Relaxed crystal structures

Rb2ZnO2 (Ibam), relaxed in r2SCAN+rVV10:
{"group": "Ibam", "cell": {"a": 6.16, "b": 10.967, "c": 5.444}, "sites": [["Rb", "8j", 0.147, 0.3466, 0], ["Zn", "4a", 0, 0, 0.25], ["O", "8j", 0.1746, 0.0922, 0]]}

Cs2SnP2 (Ibam), relaxed in r2SCAN:
{"group": "Ibam", "cell": {"a": 7.679, "b": 14.5, "c": 6.782}, "sites": [["Cs", "8j", 0.1579, 0.3516, 0], ["Sn", "4a", 0, 0, 0.25], ["P", "8j", 0.1709, 0.0951, 0]]}

Rb2SnP2 (Ibam), relaxed in r2SCAN:
{"group": "Ibam", "cell": {"a": 7.37, "b": 13.78, "c": 6.748}, "sites": [["Rb", "8j", 0.1556, 0.3527, 0], ["Sn", "4a", 0, 0, 0.25], ["P", "8j", 0.1787, 0.0999, 0]]}

K2MgO2 (Ibam), relaxed in r2SCAN:
{"group": "Ibam", "cell": {"a": 5.972, "b": 10.415, "c": 5.413}, "sites": [["K", "8j", 0.1266, 0.3454, 0], ["Mg", "4a", 0, 0, 0.25], ["O", "8j", 0.1807, 0.0945, 0]]}
